Relaxed point defects in TiSi2Al2Mo (Pmma)

Each is one defect in a periodic cell, named by the atoms that it adds and removes. Nearby atoms may have rearranged, and its site needn't be the most stable one. Unless it was free, the lattice is the bulk crystal's, which may come from another functional.

One Ti vacancy (Al32Mo16Si32Ti15, net moment 1.8 μB), relaxed in r2SCAN:
95
Lattice="7.3833 -7.1292 0 0 -14.2584 0 0 -28.5167 -13.3106" pbc="T T T"
Si 6.495 -44.61 -12.429
Si 2.779 -41.105 -12.398
Si 6.495 -40.94 -12.429
Si 2.734 -37.481 -12.429
Si 6.45 -37.316 -12.398
Si 6.45 -33.976 -12.398
Si 2.734 -33.811 -12.429
Si 2.779 -30.187 -12.398
Ti 4.709 -42.775 -12.09
Ti 0.923 -39.299 -12.109
Ti 4.615 -39.211 -12.107
Ti 0.923 -35.646 -12.124
Ti 4.52 -35.646 -12.09
Ti 4.615 -32.081 -12.107
Ti 0.923 -31.993 -12.109
Al 0.923 -33.781 -10.054
Al 0.923 -23.253 -10.054
Al 6.57 -39 -9.997
Al 6.161 -35.646 -9.966
Al 6.57 -32.292 -9.997
Al 2.659 -31.87 -9.997
Al 0.923 -29.945 -10.034
Al 3.068 -28.517 -9.966
Al 0.923 -27.089 -10.034
Al 2.659 -25.163 -9.997
Al 4.429 -37.551 -9.943
Al 2.699 -35.646 -9.934
Al 4.429 -33.741 -9.943
Al 4.8 -30.422 -9.943
Al 6.53 -28.517 -9.934
Al 4.8 -26.611 -9.943
Mo 6.263 -33.956 -7.853
Mo 6.633 -30.437 -7.901
Mo 2.966 -30.207 -7.853
Mo 2.966 -26.826 -7.853
Mo 6.633 -26.597 -7.901
Mo 2.596 -23.307 -7.901
Mo 6.263 -23.078 -7.853
Mo 2.596 -19.468 -7.901
Si 0.923 -21.388 -7.693
Si 4.615 -32.081 -7.48
Si 0.923 -28.517 -7.485
Si 4.869 -28.517 -7.487
Si 0.923 -25.254 -7.533
Si 4.615 -24.952 -7.48
Si 4.36 -21.388 -7.487
Si 0.923 -17.522 -7.533
Si 6.438 -32.315 -5.769
Si 2.946 -28.517 -5.809
Si 6.72 -28.517 -5.761
Si 2.791 -25.186 -5.769
Si 6.438 -24.718 -5.769
Si 2.509 -21.388 -5.761
Si 6.283 -21.388 -5.809
Si 2.791 -17.589 -5.769
Mo 0.923 -26.861 -5.478
Mo 0.923 -15.914 -5.478
Mo 4.921 -30.295 -5.426
Mo 4.921 -26.738 -5.426
Mo 0.923 -23.372 -5.42
Mo 4.308 -23.166 -5.426
Mo 4.308 -19.609 -5.426
Mo 0.923 -19.403 -5.42
Al 6.323 -23.035 -3.5
Al 6.323 -19.74 -3.5
Al 2.906 -15.906 -3.5
Al 2.906 -12.611 -3.5
Al 0.923 -21.388 -3.406
Al 6.604 -26.603 -3.281
Al 4.615 -24.952 -3.312
Al 2.625 -23.301 -3.281
Al 4.358 -21.388 -3.332
Al 2.625 -19.474 -3.281
Al 4.615 -17.823 -3.312
Al 0.923 -17.543 -3.299
Al 6.604 -16.172 -3.281
Al 0.923 -14.258 -3.275
Al 4.872 -14.258 -3.332
Al 0.923 -10.974 -3.299
Ti 6.372 -21.388 -1.233
Ti 6.474 -17.924 -1.205
Ti 2.755 -17.722 -1.205
Ti 2.857 -14.258 -1.233
Ti 6.532 -14.258 -1.195
Ti 2.755 -10.795 -1.205
Ti 6.474 -10.592 -1.205
Ti 2.697 -7.129 -1.195
Si 4.554 -19.593 -0.851
Si 4.676 -16.053 -0.851
Si 4.676 -12.464 -0.851
Si 0.923 -8.987 -0.887
Si 4.554 -8.924 -0.851
Si 0.923 -5.271 -0.887
Si 0.923 -15.919 -0.803
Si 0.923 -12.598 -0.803

One Mo vacancy (Al32Mo15Si32Ti16), relaxed in r2SCAN:
95
Lattice="7.3833 -7.1292 0 0 -14.2584 0 0 -28.5167 -13.3106" pbc="T T T"
Si 6.444 -44.577 -12.451
Si 2.785 -37.448 -12.451
Si 6.444 -37.408 -12.451
Si 2.785 -30.279 -12.451
Si 2.762 -40.993 -12.448
Si 6.488 -40.993 -12.442
Si 2.741 -33.864 -12.442
Si 6.467 -33.864 -12.448
Ti 4.625 -42.738 -12.072
Ti 0.923 -39.196 -12.056
Ti 4.625 -39.247 -12.072
Ti 0.923 -35.696 -12.084
Ti 4.604 -35.609 -12.072
Ti 4.604 -32.118 -12.072
Ti 0.923 -32.032 -12.084
Ti 0.923 -28.532 -12.056
Al 6.475 -39.194 -9.981
Al 4.615 -37.428 -10.01
Al 2.754 -35.663 -9.981
Al 6.444 -35.63 -9.973
Al 0.923 -33.864 -10.035
Al 2.754 -32.065 -9.981
Al 6.444 -32.097 -9.973
Al 4.615 -30.299 -10.01
Al 2.785 -28.501 -9.973
Al 6.475 -28.533 -9.981
Al 2.785 -24.968 -9.973
Al 0.923 -26.734 -9.943
Al 4.585 -33.864 -9.778
Al 0.923 -30.254 -9.792
Al 4.644 -26.734 -9.778
Al 0.923 -23.215 -9.792
Mo 2.958 -30.292 -7.875
Mo 6.271 -30.306 -7.875
Mo 6.68 -26.734 -7.881
Mo 2.958 -23.177 -7.875
Mo 6.271 -23.163 -7.875
Mo 2.55 -19.605 -7.881
Mo 6.623 -33.864 -7.812
Mo 2.606 -26.734 -7.812
Si 0.923 -21.572 -7.621
Si 0.923 -17.638 -7.621
Si 4.602 -32.247 -7.545
Si 0.923 -28.641 -7.508
Si 4.627 -28.351 -7.545
Si 4.627 -25.118 -7.545
Si 0.923 -24.828 -7.508
Si 4.602 -21.221 -7.545
Si 6.483 -28.538 -5.866
Si 6.483 -24.93 -5.866
Si 2.746 -21.409 -5.866
Si 2.746 -17.801 -5.866
Si 6.491 -32.188 -5.796
Si 2.738 -28.41 -5.796
Si 2.738 -25.058 -5.796
Si 6.491 -21.281 -5.796
Mo 4.718 -26.734 -5.452
Mo 0.923 -23.183 -5.477
Mo 4.511 -19.605 -5.452
Mo 0.923 -16.027 -5.477
Mo 4.615 -30.299 -5.416
Mo 4.615 -23.17 -5.416
Mo 0.923 -19.605 -5.378
Al 0.923 -13.976 -3.479
Al 0.923 -10.976 -3.479
Al 2.63 -23.259 -3.365
Al 6.599 -23.081 -3.365
Al 6.229 -19.605 -3.384
Al 6.599 -16.13 -3.365
Al 2.63 -15.951 -3.365
Al 3 -12.476 -3.384
Al 6.399 -26.734 -3.307
Al 4.682 -24.807 -3.306
Al 4.548 -21.532 -3.306
Al 0.923 -21.332 -3.317
Al 2.831 -19.605 -3.307
Al 0.923 -17.878 -3.317
Al 4.548 -17.678 -3.306
Al 4.682 -14.403 -3.306
Ti 6.46 -21.368 -1.249
Ti 2.752 -17.802 -1.216
Ti 6.46 -17.842 -1.249
Ti 6.477 -14.28 -1.216
Ti 2.769 -14.239 -1.249
Ti 2.769 -10.713 -1.249
Ti 6.477 -10.672 -1.216
Ti 2.752 -7.151 -1.216
Si 4.598 -19.605 -0.867
Si 0.923 -16.008 -0.864
Si 4.631 -12.476 -0.867
Si 0.923 -8.945 -0.864
Si 0.923 -5.347 -0.869
Si 4.615 -16.041 -0.84
Si 0.923 -12.476 -0.813
Si 4.615 -8.911 -0.84

One Al vacancy (Al31Mo16Si32Ti16), relaxed in r2SCAN:
95
Lattice="7.3833 -7.1292 0 0 -14.2584 0 0 -28.5167 -13.3106" pbc="T T T"
Si 6.464 -44.509 -12.441
Si 2.728 -40.993 -12.405
Si 6.418 -40.993 -12.436
Si 6.464 -37.477 -12.441
Si 2.765 -37.379 -12.441
Si 2.811 -33.864 -12.436
Si 6.501 -33.864 -12.405
Si 2.765 -30.348 -12.441
Ti 0.923 -39.164 -12.194
Ti 0.923 -28.563 -12.194
Ti 4.573 -42.792 -12.069
Ti 4.573 -39.194 -12.069
Ti 4.656 -35.662 -12.069
Ti 0.923 -35.592 -12.053
Ti 0.923 -32.135 -12.053
Ti 4.656 -32.065 -12.069
Al 6.423 -39.235 -9.975
Al 2.806 -35.622 -9.975
Al 6.671 -35.512 -9.993
Al 4.714 -33.864 -9.972
Al 6.671 -32.215 -9.993
Al 2.806 -32.106 -9.975
Al 0.923 -30.344 -10.026
Al 6.423 -28.492 -9.975
Al 2.558 -28.383 -9.993
Al 4.516 -26.734 -9.972
Al 2.558 -25.086 -9.993
Al 0.923 -23.125 -10.026
Al 4.615 -37.428 -9.81
Al 0.923 -33.864 -9.768
Al 4.615 -30.299 -9.81
Mo 6.658 -37.455 -7.859
Mo 6.494 -33.864 -7.851
Mo 2.571 -30.326 -7.859
Mo 6.658 -30.272 -7.859
Mo 2.736 -26.734 -7.851
Mo 2.571 -23.143 -7.859
Mo 3.052 -33.864 -7.823
Mo 6.177 -26.734 -7.823
Si 0.923 -28.463 -7.658
Si 0.923 -25.006 -7.658
Si 4.679 -31.916 -7.578
Si 4.55 -28.682 -7.578
Si 4.55 -24.787 -7.578
Si 4.679 -21.553 -7.578
Si 0.923 -21.154 -7.51
Si 0.923 -18.057 -7.51
Si 6.573 -31.988 -5.833
Si 2.656 -28.61 -5.833
Si 6.353 -28.368 -5.808
Si 6.353 -25.101 -5.808
Si 2.656 -24.859 -5.833
Si 6.573 -21.481 -5.833
Si 2.876 -21.239 -5.808
Si 2.876 -17.972 -5.808
Mo 4.615 -30.299 -5.461
Mo 4.615 -23.17 -5.461
Mo 0.923 -19.605 -5.49
Mo 0.923 -26.734 -5.413
Mo 4.31 -26.734 -5.391
Mo 0.923 -22.969 -5.385
Mo 4.92 -19.605 -5.391
Mo 0.923 -16.241 -5.385
Al 6.316 -26.734 -3.487
Al 2.913 -19.605 -3.487
Al 0.923 -14.391 -3.368
Al 0.923 -10.561 -3.368
Al 4.482 -24.959 -3.321
Al 6.467 -23.302 -3.345
Al 2.762 -23.038 -3.345
Al 4.747 -21.381 -3.321
Al 0.923 -21.233 -3.271
Al 6.605 -19.605 -3.268
Al 0.923 -17.978 -3.271
Al 4.747 -17.83 -3.321
Al 2.762 -16.173 -3.345
Al 6.467 -15.908 -3.345
Al 4.482 -14.251 -3.321
Al 2.624 -12.476 -3.268
Ti 6.498 -21.441 -1.209
Ti 2.81 -17.876 -1.226
Ti 6.498 -17.77 -1.209
Ti 2.731 -14.311 -1.209
Ti 6.42 -14.205 -1.226
Ti 6.42 -10.747 -1.226
Ti 2.731 -10.641 -1.209
Ti 2.81 -7.076 -1.226
Si 0.923 -16.138 -0.901
Si 4.615 -16.041 -0.855
Si 0.923 -12.476 -0.925
Si 4.615 -8.911 -0.855
Si 0.923 -8.814 -0.901
Si 4.678 -19.605 -0.844
Si 4.551 -12.476 -0.844
Si 0.923 -5.347 -0.808

One Si vacancy (Al32Mo16Si31Ti16, net moment 1 μB), relaxed in r2SCAN:
95
Lattice="7.3833 -7.1292 0 0 -14.2584 0 0 -28.5167 -13.3106" pbc="T T T"
Si 6.424 -44.503 -12.436
Si 6.424 -41.047 -12.436
Si 2.729 -40.946 -12.413
Si 6.5 -37.475 -12.413
Si 2.805 -37.374 -12.436
Si 2.805 -33.918 -12.436
Si 6.5 -33.817 -12.413
Si 2.729 -30.346 -12.413
Ti 4.523 -42.775 -12.108
Ti 4.615 -39.211 -12.115
Ti 0.923 -39.101 -12.083
Ti 4.707 -35.646 -12.108
Ti 0.923 -32.191 -12.083
Ti 4.615 -32.081 -12.115
Ti 0.923 -28.517 -12.106
Ti 0.923 -35.646 -12.033
Al 6.445 -39.391 -10.003
Al 4.793 -37.42 -9.989
Al 2.913 -35.646 -10.021
Al 4.793 -33.872 -9.989
Al 2.784 -32.262 -10.003
Al 6.445 -31.901 -10.003
Al 0.923 -30.474 -9.968
Al 4.436 -30.291 -9.989
Al 6.317 -28.517 -10.021
Al 4.436 -26.742 -9.989
Al 0.923 -26.559 -9.968
Al 2.784 -24.771 -10.003
Al 6.659 -35.646 -9.848
Al 2.571 -28.517 -9.848
Al 0.923 -34.03 -9.718
Al 0.923 -23.003 -9.718
Mo 3.02 -33.947 -7.863
Mo 6.509 -33.691 -7.896
Mo 2.72 -30.472 -7.896
Mo 6.209 -30.216 -7.863
Mo 6.209 -26.817 -7.863
Mo 2.72 -26.562 -7.896
Mo 6.509 -23.343 -7.896
Mo 3.02 -23.087 -7.863
Si 4.615 -32.081 -7.498
Si 4.615 -24.952 -7.498
Si 0.923 -24.696 -7.501
Si 0.923 -21.388 -7.49
Si 0.923 -18.079 -7.501
Si 4.312 -28.517 -7.445
Si 4.917 -21.388 -7.445
Si 2.258 -28.517 -6.045
Si 6.971 -21.388 -6.045
Si 6.405 -31.823 -5.757
Si 6.248 -28.517 -5.817
Si 6.405 -25.21 -5.757
Si 2.824 -24.694 -5.757
Si 2.982 -21.388 -5.817
Si 2.824 -18.081 -5.757
Mo 0.923 -23.019 -5.496
Mo 0.923 -19.756 -5.496
Mo 4.306 -26.76 -5.397
Mo 0.923 -26.434 -5.434
Mo 4.923 -23.144 -5.397
Mo 4.923 -19.631 -5.397
Mo 0.923 -16.341 -5.434
Mo 4.306 -16.015 -5.397
Al 6.304 -26.884 -3.5
Al 2.926 -23.021 -3.5
Al 2.926 -19.754 -3.5
Al 6.304 -15.892 -3.5
Al 0.923 -14.258 -3.529
Al 4.615 -24.952 -3.328
Al 6.623 -23.312 -3.293
Al 0.923 -21.388 -3.278
Al 4.909 -21.388 -3.338
Al 6.623 -19.463 -3.293
Al 0.923 -18.132 -3.304
Al 4.615 -17.823 -3.328
Al 2.606 -16.183 -3.293
Al 4.321 -14.258 -3.338
Al 2.606 -12.334 -3.293
Al 0.923 -10.384 -3.304
Ti 6.546 -21.388 -1.187
Ti 2.769 -17.918 -1.209
Ti 6.46 -17.728 -1.209
Ti 2.683 -14.258 -1.187
Ti 6.393 -14.258 -1.238
Ti 6.46 -10.789 -1.209
Ti 2.769 -10.598 -1.209
Ti 2.837 -7.129 -1.238
Si 4.679 -19.61 -0.887
Si 0.923 -16.124 -0.878
Si 4.55 -16.036 -0.887
Si 4.55 -12.481 -0.887
Si 0.923 -12.393 -0.878
Si 4.679 -8.907 -0.887
Si 0.923 -8.833 -0.822
Si 0.923 -5.426 -0.822
